Relaxed structures from a DFT study of HNMe2 adsorbed on bare TiN(111), ending in Ti

They can include metastable forms and reference structures, such as a clean host or a free molecule. Learned potentials proposed many of the starting structures, and made any amorphous part.

A slab (C2H7N37O12Ti48, net moment 9.2 μB), relaxed in r2SCAN+rVV10 with the first 48 atoms held:
106
Lattice="10.3475 0 0 -5.1737 8.9612 0 0 0 29" pbc="T T F"
O 1.725 0 5
O 6.898 0 5
O -0.862 1.494 5
O 4.311 1.494 5
O 1.725 2.987 5
O 6.898 2.987 5
O -0.862 4.481 5
O 4.311 4.481 5
O -3.449 5.974 5
O 1.725 5.974 5
O -0.862 7.468 5
O 4.311 7.468 5
Ti 3.449 0 5.95
Ti 8.623 0 5.95
Ti 0.862 1.494 5.95
Ti 6.036 1.494 5.95
Ti -1.725 2.987 5.95
Ti 3.449 2.987 5.95
Ti 0.862 4.481 5.95
Ti 6.036 4.481 5.95
Ti -1.725 5.974 5.95
Ti 3.449 5.974 5.95
Ti -4.311 7.468 5.95
Ti 0.862 7.468 5.95
N 0 0 7.17
N 5.174 0 7.17
N 2.587 1.494 7.17
N 7.761 1.494 7.17
N 0 2.987 7.17
N 5.174 2.987 7.17
N -2.587 4.481 7.17
N 2.587 4.481 7.17
N 0 5.974 7.17
N 5.174 5.974 7.17
N -2.587 7.468 7.17
N 2.587 7.468 7.17
Ti 1.725 0 8.389
Ti 6.898 0 8.389
Ti -0.862 1.494 8.389
Ti 4.311 1.494 8.389
Ti 1.725 2.987 8.389
Ti 6.898 2.987 8.389
Ti -0.862 4.481 8.389
Ti 4.311 4.481 8.389
Ti -3.449 5.974 8.389
Ti 1.725 5.974 8.389
Ti -0.862 7.468 8.389
Ti 4.311 7.468 8.389
N 3.448 0 9.63
N 8.627 0.003 9.629
N 0.864 1.494 9.629
N 6.038 1.497 9.627
N -1.723 2.991 9.628
N 3.451 2.99 9.628
N 0.865 4.484 9.627
N 6.037 4.486 9.63
N -1.724 5.98 9.63
N 3.454 5.978 9.63
N -4.31 7.471 9.634
N 0.865 7.471 9.627
Ti 2.589 1.498 10.864
Ti 7.763 1.496 10.863
Ti -0.001 2.987 10.863
Ti 5.173 2.989 10.863
Ti -2.585 4.479 10.864
Ti 2.59 4.481 10.864
Ti 0 5.978 10.864
Ti 5.179 5.984 10.881
Ti -2.596 7.469 10.882
Ti 2.584 7.468 10.863
Ti -5.169 8.954 10.882
Ti 0 8.96 10.865
N 6.897 0.005 12.078
N -0.859 1.498 12.081
N 4.315 1.5 12.077
N 1.729 2.995 12.078
N 6.902 2.989 12.078
N -0.857 4.482 12.078
N 4.316 4.486 12.085
N -3.449 5.984 12.099
N 1.726 5.979 12.078
N -0.862 7.472 12.083
N 4.32 7.473 12.097
N -3.45 8.959 12.097
Ti 3.462 0.021 13.201
Ti 8.616 0.012 13.196
Ti 0.872 1.514 13.197
Ti 6.042 1.504 13.208
Ti -1.718 2.997 13.21
Ti 3.455 2.995 13.21
Ti 0.869 4.492 13.207
Ti 6.048 4.477 13.201
Ti -1.71 5.971 13.201
Ti 3.442 5.984 13.201
Ti 0.867 7.477 13.209
Ti -4.306 7.476 13.322
N -4.328 7.52 15.623
H -4.83 8.408 15.694
H 4.198 6.492 15.907
H -2.506 8.548 15.905
H 5.662 5.518 16.172
H -2.428 6.792 16.169
C 5.211 6.501 16.317
C -3.037 7.686 16.316
H 5.156 6.711 17.392
H -3.187 7.841 17.391

A slab (C2H7N37O12Ti48, net moment 9.2 μB), relaxed in r2SCAN+rVV10 with the first 48 atoms held:
106
Lattice="10.3475 0 0 -5.1737 8.9612 0 0 0 29" pbc="T T F"
O 1.725 0 5
O 6.898 0 5
O -0.862 1.494 5
O 4.311 1.494 5
O 1.725 2.987 5
O 6.898 2.987 5
O -0.862 4.481 5
O 4.311 4.481 5
O -3.449 5.974 5
O 1.725 5.974 5
O -0.862 7.468 5
O 4.311 7.468 5
Ti 3.449 0 5.95
Ti 8.623 0 5.95
Ti 0.862 1.494 5.95
Ti 6.036 1.494 5.95
Ti -1.725 2.987 5.95
Ti 3.449 2.987 5.95
Ti 0.862 4.481 5.95
Ti 6.036 4.481 5.95
Ti -1.725 5.974 5.95
Ti 3.449 5.974 5.95
Ti -4.311 7.468 5.95
Ti 0.862 7.468 5.95
N 0 0 7.17
N 5.174 0 7.17
N 2.587 1.494 7.17
N 7.761 1.494 7.17
N 0 2.987 7.17
N 5.174 2.987 7.17
N -2.587 4.481 7.17
N 2.587 4.481 7.17
N 0 5.974 7.17
N 5.174 5.974 7.17
N -2.587 7.468 7.17
N 2.587 7.468 7.17
Ti 1.725 0 8.389
Ti 6.898 0 8.389
Ti -0.862 1.494 8.389
Ti 4.311 1.494 8.389
Ti 1.725 2.987 8.389
Ti 6.898 2.987 8.389
Ti -0.862 4.481 8.389
Ti 4.311 4.481 8.389
Ti -3.449 5.974 8.389
Ti 1.725 5.974 8.389
Ti -0.862 7.468 8.389
Ti 4.311 7.468 8.389
N 3.449 0.001 9.631
N 8.628 0.003 9.63
N 0.864 1.494 9.63
N 6.038 1.497 9.626
N -1.723 2.992 9.628
N 3.45 2.989 9.629
N 0.865 4.484 9.626
N 6.037 4.486 9.63
N -1.725 5.98 9.63
N 3.454 5.978 9.63
N -4.31 7.471 9.634
N 0.865 7.471 9.627
Ti 5.174 -0.001 10.863
Ti 2.588 1.496 10.864
Ti 7.763 1.496 10.862
Ti 0 2.987 10.866
Ti 5.173 2.989 10.866
Ti -2.586 4.48 10.863
Ti 2.588 4.479 10.862
Ti 0.001 5.977 10.863
Ti 5.18 5.985 10.881
Ti -2.595 7.469 10.883
Ti 2.584 7.468 10.863
Ti -5.168 8.954 10.881
N 6.898 0.006 12.078
N -0.859 1.497 12.079
N 4.315 1.5 12.078
N 1.729 2.993 12.08
N 6.903 2.991 12.08
N -0.859 4.483 12.078
N 4.314 4.486 12.079
N -3.448 5.984 12.103
N 1.725 5.978 12.078
N -0.858 7.473 12.081
N 4.32 7.473 12.098
N -3.449 8.96 12.103
Ti 3.468 0.014 13.201
Ti 8.616 0.013 13.196
Ti 0.864 1.515 13.2
Ti 6.041 1.505 13.209
Ti -1.716 2.995 13.208
Ti 3.458 2.998 13.21
Ti 0.866 4.49 13.209
Ti 6.038 4.477 13.2
Ti -1.704 5.98 13.199
Ti 3.443 5.982 13.196
Ti 0.871 7.477 13.211
Ti -4.303 7.475 13.321
N 5.985 7.475 15.623
H 4.966 7.464 15.701
H 0.795 0.606 15.906
H 6.014 5.382 15.907
H -2.778 6.199 16.167
H -2.806 8.783 16.168
C 6.491 6.276 16.317
C -3.883 8.684 16.317
H 6.281 6.327 17.392
H -4.091 8.629 17.392

A slab (C2H7N37O12Ti48, net moment 9.2 μB), relaxed in r2SCAN+rVV10 with the first 48 atoms held:
106
Lattice="10.3475 0 0 -5.1737 8.9612 0 0 0 29" pbc="T T F"
O 1.725 0 5
O 6.898 0 5
O -0.862 1.494 5
O 4.311 1.494 5
O 1.725 2.987 5
O 6.898 2.987 5
O -0.862 4.481 5
O 4.311 4.481 5
O -3.449 5.974 5
O 1.725 5.974 5
O -0.862 7.468 5
O 4.311 7.468 5
Ti 3.449 0 5.95
Ti 8.623 0 5.95
Ti 0.862 1.494 5.95
Ti 6.036 1.494 5.95
Ti -1.725 2.987 5.95
Ti 3.449 2.987 5.95
Ti 0.862 4.481 5.95
Ti 6.036 4.481 5.95
Ti -1.725 5.974 5.95
Ti 3.449 5.974 5.95
Ti -4.311 7.468 5.95
Ti 0.862 7.468 5.95
N 0 0 7.17
N 5.174 0 7.17
N 2.587 1.494 7.17
N 7.761 1.494 7.17
N 0 2.987 7.17
N 5.174 2.987 7.17
N -2.587 4.481 7.17
N 2.587 4.481 7.17
N 0 5.974 7.17
N 5.174 5.974 7.17
N -2.587 7.468 7.17
N 2.587 7.468 7.17
Ti 1.725 0 8.389
Ti 6.898 0 8.389
Ti -0.862 1.494 8.389
Ti 4.311 1.494 8.389
Ti 1.725 2.987 8.389
Ti 6.898 2.987 8.389
Ti -0.862 4.481 8.389
Ti 4.311 4.481 8.389
Ti -3.449 5.974 8.389
Ti 1.725 5.974 8.389
Ti -0.862 7.468 8.389
Ti 4.311 7.468 8.389
N 3.448 0 9.63
N 8.627 0.003 9.629
N 0.864 1.494 9.629
N 6.038 1.497 9.627
N -1.723 2.991 9.628
N 3.451 2.99 9.628
N 0.865 4.484 9.627
N 6.037 4.486 9.63
N -1.724 5.98 9.63
N 3.454 5.979 9.63
N -4.31 7.471 9.635
N 0.865 7.471 9.627
Ti 2.589 1.498 10.864
Ti 7.763 1.496 10.863
Ti -0.001 2.987 10.863
Ti 5.173 2.99 10.864
Ti -2.585 4.479 10.864
Ti 2.59 4.481 10.864
Ti 0 5.978 10.864
Ti 5.179 5.984 10.881
Ti -2.595 7.469 10.882
Ti 2.584 7.469 10.863
Ti -5.169 8.955 10.881
Ti 0 8.96 10.865
N 6.897 0.005 12.078
N -0.859 1.498 12.082
N 4.315 1.5 12.077
N 1.729 2.995 12.078
N 6.903 2.989 12.078
N -0.857 4.482 12.078
N 4.315 4.487 12.085
N -3.449 5.984 12.098
N 1.725 5.98 12.078
N -0.862 7.473 12.084
N 4.321 7.474 12.097
N -3.45 8.96 12.098
Ti 3.461 0.022 13.201
Ti 8.616 0.012 13.197
Ti 0.872 1.514 13.197
Ti 6.042 1.505 13.208
Ti -1.717 2.997 13.21
Ti 3.455 2.995 13.21
Ti 0.869 4.493 13.207
Ti 6.048 4.477 13.201
Ti -1.71 5.971 13.2
Ti 3.442 5.985 13.2
Ti 0.868 7.477 13.209
Ti -4.306 7.476 13.322
N -4.322 7.528 15.622
H -4.84 8.408 15.689
H 4.225 6.464 15.915
H -2.517 8.59 15.9
H 5.708 5.523 16.179
H -2.409 6.837 16.171
C 5.238 6.497 16.324
C -3.035 7.72 16.314
H 5.18 6.711 17.397
H -3.187 7.881 17.388

A slab (C2H7N37O12Ti48, net moment 9.2 μB), relaxed in r2SCAN+rVV10 with the first 48 atoms held:
106
Lattice="10.3475 0 0 -5.1737 8.9612 0 0 0 29" pbc="T T F"
O 1.725 0 5
O 6.898 0 5
O -0.862 1.494 5
O 4.311 1.494 5
O 1.725 2.987 5
O 6.898 2.987 5
O -0.862 4.481 5
O 4.311 4.481 5
O -3.449 5.974 5
O 1.725 5.974 5
O -0.862 7.468 5
O 4.311 7.468 5
Ti 3.449 0 5.95
Ti 8.623 0 5.95
Ti 0.862 1.494 5.95
Ti 6.036 1.494 5.95
Ti -1.725 2.987 5.95
Ti 3.449 2.987 5.95
Ti 0.862 4.481 5.95
Ti 6.036 4.481 5.95
Ti -1.725 5.974 5.95
Ti 3.449 5.974 5.95
Ti -4.311 7.468 5.95
Ti 0.862 7.468 5.95
N 0 0 7.17
N 5.174 0 7.17
N 2.587 1.494 7.17
N 7.761 1.494 7.17
N 0 2.987 7.17
N 5.174 2.987 7.17
N -2.587 4.481 7.17
N 2.587 4.481 7.17
N 0 5.974 7.17
N 5.174 5.974 7.17
N -2.587 7.468 7.17
N 2.587 7.468 7.17
Ti 1.725 0 8.389
Ti 6.898 0 8.389
Ti -0.862 1.494 8.389
Ti 4.311 1.494 8.389
Ti 1.725 2.987 8.389
Ti 6.898 2.987 8.389
Ti -0.862 4.481 8.389
Ti 4.311 4.481 8.389
Ti -3.449 5.974 8.389
Ti 1.725 5.974 8.389
Ti -0.862 7.468 8.389
Ti 4.311 7.468 8.389
N 3.449 0.001 9.63
N 8.628 0.003 9.63
N 0.863 1.494 9.63
N 6.037 1.497 9.626
N -1.723 2.992 9.628
N 3.451 2.99 9.627
N 0.865 4.484 9.626
N 6.037 4.487 9.63
N -1.725 5.98 9.63
N 3.454 5.978 9.63
N -4.31 7.471 9.634
N 0.866 7.471 9.628
Ti 2.59 1.499 10.864
Ti 7.763 1.496 10.865
Ti -0.002 2.987 10.862
Ti 5.173 2.989 10.863
Ti -2.586 4.48 10.864
Ti 2.589 4.481 10.863
Ti 0.001 5.978 10.866
Ti 5.18 5.984 10.883
Ti -2.597 7.468 10.881
Ti 2.586 7.468 10.863
Ti -5.169 8.953 10.881
Ti 0.001 8.96 10.862
N 6.899 0.004 12.08
N -0.857 1.498 12.079
N 4.317 1.501 12.077
N 1.728 2.995 12.078
N 6.902 2.991 12.078
N -0.859 4.483 12.08
N 4.313 4.484 12.082
N -3.449 5.984 12.103
N 1.726 5.979 12.078
N -0.861 7.474 12.079
N 4.32 7.473 12.103
N -3.45 8.959 12.098
Ti 3.462 0.02 13.197
Ti 8.618 0.021 13.198
Ti 0.873 1.514 13.197
Ti 6.044 1.506 13.208
Ti -1.719 2.993 13.21
Ti 3.452 2.993 13.213
Ti 0.869 4.494 13.208
Ti 6.038 4.479 13.199
Ti -1.704 5.98 13.199
Ti 3.446 5.975 13.199
Ti 0.864 7.476 13.21
Ti -4.309 7.472 13.324
N -4.268 7.538 15.624
H -3.774 8.43 15.698
H -2.441 6.516 15.903
H 4.246 8.547 15.913
H 6.448 5.54 16.176
H 4.19 6.792 16.177
C -3.452 6.525 16.319
C 4.789 7.692 16.323
H -3.391 6.739 17.392
H 4.942 7.851 17.397

A slab (C2H7N37O12Ti48, net moment 9.2 μB), relaxed in r2SCAN+rVV10 with the first 48 atoms held:
106
Lattice="10.3475 0 0 -5.1737 8.9612 0 0 0 29" pbc="T T F"
O 1.725 0 5
O 6.898 0 5
O -0.862 1.494 5
O 4.311 1.494 5
O 1.725 2.987 5
O 6.898 2.987 5
O -0.862 4.481 5
O 4.311 4.481 5
O -3.449 5.974 5
O 1.725 5.974 5
O -0.862 7.468 5
O 4.311 7.468 5
Ti 3.449 0 5.95
Ti 8.623 0 5.95
Ti 0.862 1.494 5.95
Ti 6.036 1.494 5.95
Ti -1.725 2.987 5.95
Ti 3.449 2.987 5.95
Ti 0.862 4.481 5.95
Ti 6.036 4.481 5.95
Ti -1.725 5.974 5.95
Ti 3.449 5.974 5.95
Ti -4.311 7.468 5.95
Ti 0.862 7.468 5.95
N 0 0 7.17
N 5.174 0 7.17
N 2.587 1.494 7.17
N 7.761 1.494 7.17
N 0 2.987 7.17
N 5.174 2.987 7.17
N -2.587 4.481 7.17
N 2.587 4.481 7.17
N 0 5.974 7.17
N 5.174 5.974 7.17
N -2.587 7.468 7.17
N 2.587 7.468 7.17
Ti 1.725 0 8.389
Ti 6.898 0 8.389
Ti -0.862 1.494 8.389
Ti 4.311 1.494 8.389
Ti 1.725 2.987 8.389
Ti 6.898 2.987 8.389
Ti -0.862 4.481 8.389
Ti 4.311 4.481 8.389
Ti -3.449 5.974 8.389
Ti 1.725 5.974 8.389
Ti -0.862 7.468 8.389
Ti 4.311 7.468 8.389
N 3.452 0.004 9.628
N 8.624 0.002 9.632
N 0.863 1.496 9.63
N 6.038 1.498 9.63
N -1.723 2.989 9.629
N 3.451 2.992 9.63
N 0.865 4.483 9.63
N 6.037 4.485 9.63
N -1.722 5.977 9.629
N 3.45 5.978 9.632
N -4.311 7.471 9.629
N 0.866 7.471 9.63
Ti 5.175 0.001 10.866
Ti 10.345 0.001 10.868
Ti 2.587 1.494 10.864
Ti 7.762 1.492 10.871
Ti 0.001 2.989 10.868
Ti 5.175 2.988 10.867
Ti -2.586 4.481 10.865
Ti 2.588 4.485 10.872
Ti 0.002 5.975 10.866
Ti 5.171 5.974 10.87
Ti -2.586 7.469 10.864
Ti 2.59 7.469 10.877
N 1.728 0.008 12.08
N 6.902 0.006 12.089
N -0.861 1.496 12.087
N 4.314 1.498 12.082
N 1.728 2.992 12.082
N 6.902 2.992 12.083
N -0.86 4.486 12.082
N 4.313 4.487 12.089
N -3.446 5.977 12.079
N 1.728 5.979 12.091
N -0.858 7.473 12.081
N 4.313 7.472 12.093
Ti 3.454 0.008 13.21
Ti 8.629 0.013 13.233
Ti 0.871 1.507 13.209
Ti 6.037 1.506 13.211
Ti -1.718 3.001 13.212
Ti 3.457 2.993 13.21
Ti 0.863 4.485 13.21
Ti 6.045 4.489 13.208
Ti -1.722 5.988 13.209
Ti 3.455 5.98 13.24
Ti -4.295 7.476 13.194
Ti 0.862 7.479 13.209
H 3.101 6.393 15.386
H 3.335 8.78 15.518
H 5.295 7.354 16.28
H 4.132 5.345 16.44
C 3.574 6.279 16.413
C 3.757 8.661 16.559
H 9.62 0.524 16.729
N 4.397 7.396 16.754
H 2.71 6.213 17.079
H 2.89 8.759 17.217

A slab (C2H7N37O12Ti48, net moment 2.9 μB), relaxed in r2SCAN+rVV10 with the first 48 atoms held:
106
Lattice="10.3475 0 0 -5.1737 8.9612 0 0 0 29" pbc="T T F"
O 1.725 0 5
O 6.898 0 5
O -0.862 1.494 5
O 4.311 1.494 5
O 1.725 2.987 5
O 6.898 2.987 5
O -0.862 4.481 5
O 4.311 4.481 5
O -3.449 5.974 5
O 1.725 5.974 5
O -0.862 7.468 5
O 4.311 7.468 5
Ti 3.449 0 5.95
Ti 8.623 0 5.95
Ti 0.862 1.494 5.95
Ti 6.036 1.494 5.95
Ti -1.725 2.987 5.95
Ti 3.449 2.987 5.95
Ti 0.862 4.481 5.95
Ti 6.036 4.481 5.95
Ti -1.725 5.974 5.95
Ti 3.449 5.974 5.95
Ti -4.311 7.468 5.95
Ti 0.862 7.468 5.95
N 0 0 7.17
N 5.174 0 7.17
N 2.587 1.494 7.17
N 7.761 1.494 7.17
N 0 2.987 7.17
N 5.174 2.987 7.17
N -2.587 4.481 7.17
N 2.587 4.481 7.17
N 0 5.974 7.17
N 5.174 5.974 7.17
N -2.587 7.468 7.17
N 2.587 7.468 7.17
Ti 1.725 0 8.389
Ti 6.898 0 8.389
Ti -0.862 1.494 8.389
Ti 4.311 1.494 8.389
Ti 1.725 2.987 8.389
Ti 6.898 2.987 8.389
Ti -0.862 4.481 8.389
Ti 4.311 4.481 8.389
Ti -3.449 5.974 8.389
Ti 1.725 5.974 8.389
Ti -0.862 7.468 8.389
Ti 4.311 7.468 8.389
N 3.452 0.003 9.628
N 8.627 0.003 9.63
N 0.868 1.495 9.626
N 6.041 1.508 9.627
N -1.721 2.993 9.628
N 3.445 2.993 9.631
N 0.859 4.482 9.63
N 6.035 4.485 9.631
N -1.721 5.975 9.627
N 3.446 5.976 9.629
N -4.307 7.462 9.626
N 0.866 7.471 9.629
Ti -2.575 7.469 10.841
Ti 5.184 0.015 10.861
Ti 2.587 1.484 10.876
Ti 7.771 1.492 10.857
Ti 0.005 2.984 10.863
Ti 5.161 3.006 10.876
Ti 2.568 4.485 10.86
Ti 7.753 4.48 10.86
Ti 0.003 5.974 10.865
Ti 5.159 5.968 10.875
Ti 2.586 7.475 10.875
Ti -5.158 8.949 10.864
N -0.872 4.477 12.041
N 6.918 0.032 12.073
N -0.854 1.49 12.08
N 4.322 1.515 12.085
N 1.72 3.003 12.098
N 6.897 2.991 12.084
N 4.301 4.485 12.083
N -3.447 5.976 12.083
N 1.72 5.97 12.104
N -0.855 7.481 12.08
N 4.302 7.465 12.087
N -3.428 8.941 12.072
Ti 3.45 0 13.193
Ti 8.634 0.011 13.2
Ti 0.857 1.509 13.178
Ti 6.042 1.488 13.187
Ti 3.453 3.012 13.194
Ti 3.464 5.96 13.195
Ti -4.294 7.489 13.177
Ti 0.865 7.475 13.174
Ti -1.696 3.027 13.288
Ti 0.761 4.493 13.278
Ti 6.131 4.485 13.265
Ti -1.703 5.977 13.311
H 0.087 2.852 14.183
H 0.093 6.135 14.181
H -2.601 7.512 14.207
N 7.629 4.474 14.658
C -1.341 4.502 14.804
H 5.724 4.486 15.615
H -0.946 4.489 15.818
C 6.796 4.494 15.879
H 6.997 5.405 16.446
H 6.999 3.603 16.476

A slab (C2H7N37O12Ti48, net moment 7 μB), relaxed in rev-vdW-DF2 with the first 48 atoms held:
106
Lattice="10.362 0 0 -5.181 8.9737 0 0 0 29.0406" pbc="T T F"
O 1.727 0 5.007
O 6.908 0 5.007
O -0.863 1.496 5.007
O 4.317 1.496 5.007
O 1.727 2.991 5.007
O 6.908 2.991 5.007
O -0.863 4.487 5.007
O 4.317 4.487 5.007
O -3.454 5.982 5.007
O 1.727 5.982 5.007
O -0.863 7.479 5.007
O 4.317 7.479 5.007
Ti 3.454 0 5.958
Ti 8.635 0 5.958
Ti 0.863 1.496 5.958
Ti 6.045 1.496 5.958
Ti -1.727 2.991 5.958
Ti 3.454 2.991 5.958
Ti 0.863 4.487 5.958
Ti 6.045 4.487 5.958
Ti -1.727 5.982 5.958
Ti 3.454 5.982 5.958
Ti -4.317 7.479 5.958
Ti 0.863 7.479 5.958
N 0 0 7.18
N 5.181 0 7.18
N 2.591 1.496 7.18
N 7.772 1.496 7.18
N 0 2.991 7.18
N 5.181 2.991 7.18
N -2.591 4.487 7.18
N 2.591 4.487 7.18
N 0 5.982 7.18
N 5.181 5.982 7.18
N -2.591 7.479 7.18
N 2.591 7.479 7.18
Ti 1.727 0 8.401
Ti 6.908 0 8.401
Ti -0.863 1.496 8.401
Ti 4.317 1.496 8.401
Ti 1.727 2.991 8.401
Ti 6.908 2.991 8.401
Ti -0.863 4.487 8.401
Ti 4.317 4.487 8.401
Ti -3.454 5.982 8.401
Ti 1.727 5.982 8.401
Ti -0.863 7.479 8.401
Ti 4.317 7.479 8.401
N 3.453 0 9.641
N 8.64 0.003 9.641
N 0.864 1.495 9.641
N 6.046 1.498 9.637
N -1.726 2.996 9.639
N 3.455 2.993 9.639
N 0.865 4.49 9.637
N 6.045 4.493 9.641
N -1.728 5.989 9.641
N 3.459 5.986 9.641
N -4.316 7.481 9.644
N 0.866 7.481 9.638
Ti 5.182 0 10.876
Ti 2.592 1.497 10.877
Ti 7.773 1.498 10.875
Ti -0.001 2.992 10.877
Ti 5.18 2.993 10.876
Ti -2.59 4.488 10.877
Ti 2.591 4.486 10.874
Ti 0.002 5.985 10.876
Ti 5.187 5.993 10.894
Ti -2.6 7.479 10.896
Ti 2.587 7.479 10.874
Ti -5.176 8.967 10.894
N 6.907 0.005 12.104
N -0.861 1.5 12.104
N 4.321 1.502 12.104
N 1.73 2.996 12.104
N 6.91 2.995 12.105
N -0.86 4.489 12.104
N 4.32 4.491 12.103
N -3.454 5.993 12.132
N 1.726 5.986 12.104
N -0.861 7.482 12.104
N 4.326 7.483 12.124
N -3.455 8.971 12.131
Ti 3.473 0.012 13.206
Ti 8.627 0.014 13.2
Ti 0.866 1.515 13.206
Ti 6.048 1.506 13.215
Ti -1.722 2.998 13.214
Ti 3.459 3 13.215
Ti 0.868 4.494 13.215
Ti 6.046 4.483 13.206
Ti -1.707 5.986 13.205
Ti 3.446 5.986 13.2
Ti 0.869 7.487 13.218
Ti -4.312 7.485 13.329
N 5.955 7.483 15.63
H 4.923 7.498 15.675
H 0.79 0.611 15.909
H 5.914 5.381 15.901
H -2.862 6.154 16.2
H -2.825 8.77 16.201
C 6.414 6.265 16.331
C -3.914 8.687 16.334
H 6.181 6.317 17.41
H -4.145 8.637 17.413

A slab (C2H7N37O12Ti48, net moment 6.5 μB), relaxed in vdW-DF2 with the first 48 atoms held:
106
Lattice="10.6041 0 0 -5.3021 9.1834 0 0 0 29.7192" pbc="T T F"
O 1.768 0 5.124
O 7.069 0 5.124
O -0.883 1.531 5.124
O 4.418 1.531 5.124
O 1.768 3.061 5.124
O 7.069 3.061 5.124
O -0.883 4.592 5.124
O 4.418 4.592 5.124
O -3.535 6.122 5.124
O 1.768 6.122 5.124
O -0.883 7.653 5.124
O 4.418 7.653 5.124
Ti 3.534 0 6.098
Ti 8.837 0 6.098
Ti 0.883 1.531 6.098
Ti 6.186 1.531 6.098
Ti -1.768 3.061 6.098
Ti 3.534 3.061 6.098
Ti 0.883 4.592 6.098
Ti 6.186 4.592 6.098
Ti -1.768 6.122 6.098
Ti 3.534 6.122 6.098
Ti -4.418 7.653 6.098
Ti 0.883 7.653 6.098
N 0 0 7.348
N 5.302 0 7.348
N 2.651 1.531 7.348
N 7.953 1.531 7.348
N 0 3.061 7.348
N 5.302 3.061 7.348
N -2.651 4.592 7.348
N 2.651 4.592 7.348
N 0 6.122 7.348
N 5.302 6.122 7.348
N -2.651 7.653 7.348
N 2.651 7.653 7.348
Ti 1.768 0 8.597
Ti 7.069 0 8.597
Ti -0.883 1.531 8.597
Ti 4.418 1.531 8.597
Ti 1.768 3.061 8.597
Ti 7.069 3.061 8.597
Ti -0.883 4.592 8.597
Ti 4.418 4.592 8.597
Ti -3.535 6.122 8.597
Ti 1.768 6.122 8.597
Ti -0.883 7.653 8.597
Ti 4.418 7.653 8.597
N 3.533 -0.001 9.863
N 8.842 0.002 9.863
N 0.884 1.529 9.863
N 6.187 1.533 9.858
N -1.766 3.064 9.86
N 3.536 3.063 9.86
N 0.885 4.595 9.858
N 6.186 4.598 9.863
N -1.769 6.128 9.863
N 3.54 6.126 9.863
N -4.417 7.655 9.869
N 0.885 7.655 9.86
Ti 5.302 -0.001 11.127
Ti 2.654 1.536 11.124
Ti 7.954 1.532 11.125
Ti -0.002 3.061 11.127
Ti 5.3 3.062 11.126
Ti -2.649 4.588 11.124
Ti 2.651 4.591 11.125
Ti 0 6.125 11.127
Ti 2.643 7.653 11.122
Ti 5.31 6.137 11.152
Ti -2.666 7.653 11.154
Ti -5.295 9.171 11.152
N 7.067 0.004 12.385
N -0.881 1.532 12.384
N 4.421 1.536 12.385
N 1.77 3.066 12.384
N 7.072 3.063 12.384
N -0.881 4.592 12.385
N 4.42 4.596 12.384
N -3.536 6.132 12.414
N 1.765 6.125 12.385
N -0.884 7.656 12.386
N 4.426 7.657 12.409
N -3.537 9.18 12.413
Ti 3.55 0.012 13.511
Ti 8.827 0.011 13.505
Ti 0.887 1.55 13.509
Ti 6.189 1.54 13.522
Ti -1.763 3.067 13.523
Ti 3.539 3.07 13.523
Ti 0.887 4.598 13.521
Ti 6.188 4.587 13.509
Ti -1.751 6.125 13.511
Ti 3.526 6.126 13.506
Ti 0.887 7.66 13.527
Ti -4.412 7.66 13.684
H 5.031 7.656 16.107
N 6.055 7.659 16.062
H 0.744 0.586 16.359
H 6.061 5.548 16.357
H -2.994 6.349 16.688
H -3.003 8.98 16.689
C 6.528 6.434 16.791
C -4.085 8.887 16.792
H 6.269 6.489 17.854
H -4.343 8.829 17.855

A slab (C2H7N37O12Ti48), relaxed in rev-vdW-DF2 with the first 48 atoms held:
106
Lattice="10.362 0 0 -5.181 8.9737 0 0 0 29.0406" pbc="T T F"
O 1.727 0 5.007
O 6.908 0 5.007
O -0.863 1.496 5.007
O 4.317 1.496 5.007
O 1.727 2.991 5.007
O 6.908 2.991 5.007
O -0.863 4.487 5.007
O 4.317 4.487 5.007
O -3.454 5.982 5.007
O 1.727 5.982 5.007
O -0.863 7.479 5.007
O 4.317 7.479 5.007
Ti 3.454 0 5.958
Ti 8.635 0 5.958
Ti 0.863 1.496 5.958
Ti 6.045 1.496 5.958
Ti -1.727 2.991 5.958
Ti 3.454 2.991 5.958
Ti 0.863 4.487 5.958
Ti 6.045 4.487 5.958
Ti -1.727 5.982 5.958
Ti 3.454 5.982 5.958
Ti -4.317 7.479 5.958
Ti 0.863 7.479 5.958
N 0 0 7.18
N 5.181 0 7.18
N 2.591 1.496 7.18
N 7.772 1.496 7.18
N 0 2.991 7.18
N 5.181 2.991 7.18
N -2.591 4.487 7.18
N 2.591 4.487 7.18
N 0 5.982 7.18
N 5.181 5.982 7.18
N -2.591 7.479 7.18
N 2.591 7.479 7.18
Ti 1.727 0 8.401
Ti 6.908 0 8.401
Ti -0.863 1.496 8.401
Ti 4.317 1.496 8.401
Ti 1.727 2.991 8.401
Ti 6.908 2.991 8.401
Ti -0.863 4.487 8.401
Ti 4.317 4.487 8.401
Ti -3.454 5.982 8.401
Ti 1.727 5.982 8.401
Ti -0.863 7.479 8.401
Ti 4.317 7.479 8.401
N 3.457 0.002 9.641
N 8.639 0.004 9.641
N 0.87 1.494 9.639
N 6.049 1.509 9.64
N -1.724 2.997 9.641
N 3.45 2.997 9.643
N 0.861 4.488 9.644
N 6.044 4.491 9.644
N -1.724 5.983 9.639
N 3.45 5.984 9.641
N -4.313 7.473 9.64
N 0.866 7.482 9.641
Ti 5.19 0.015 10.878
Ti 2.594 1.489 10.888
Ti 7.782 1.496 10.87
Ti 0.004 2.985 10.876
Ti 5.169 3.011 10.887
Ti 2.574 4.49 10.875
Ti 7.767 4.487 10.871
Ti 0.002 5.983 10.879
Ti 5.166 5.978 10.889
Ti -2.578 7.478 10.857
Ti 2.587 7.486 10.886
Ti -5.168 8.96 10.876
N 6.928 0.03 12.099
N -0.859 1.49 12.111
N 4.327 1.518 12.111
N 1.724 3.007 12.122
N 6.908 2.993 12.101
N -0.872 4.484 12.062
N 4.309 4.492 12.116
N -3.454 5.984 12.1
N 1.722 5.978 12.126
N -0.855 7.488 12.11
N 4.306 7.476 12.113
N -3.435 8.954 12.097
Ti 8.642 0.006 13.203
Ti 0.86 1.517 13.185
Ti 6.05 1.492 13.195
Ti 3.458 3.008 13.201
Ti 3.465 5.976 13.201
Ti -4.297 7.495 13.195
Ti 0.867 7.478 13.187
Ti -1.732 8.97 13.206
Ti -1.701 3.038 13.299
Ti 0.765 4.498 13.283
Ti 6.144 4.487 13.269
Ti -1.717 5.979 13.323
H 0.075 2.856 14.213
H 0.084 6.133 14.21
H -2.606 7.523 14.239
N 7.621 4.478 14.703
C -1.366 4.505 14.842
H 5.706 4.491 15.659
H -0.952 4.495 15.857
C 6.784 4.497 15.926
H 6.989 3.6 16.529
H 6.988 5.414 16.5
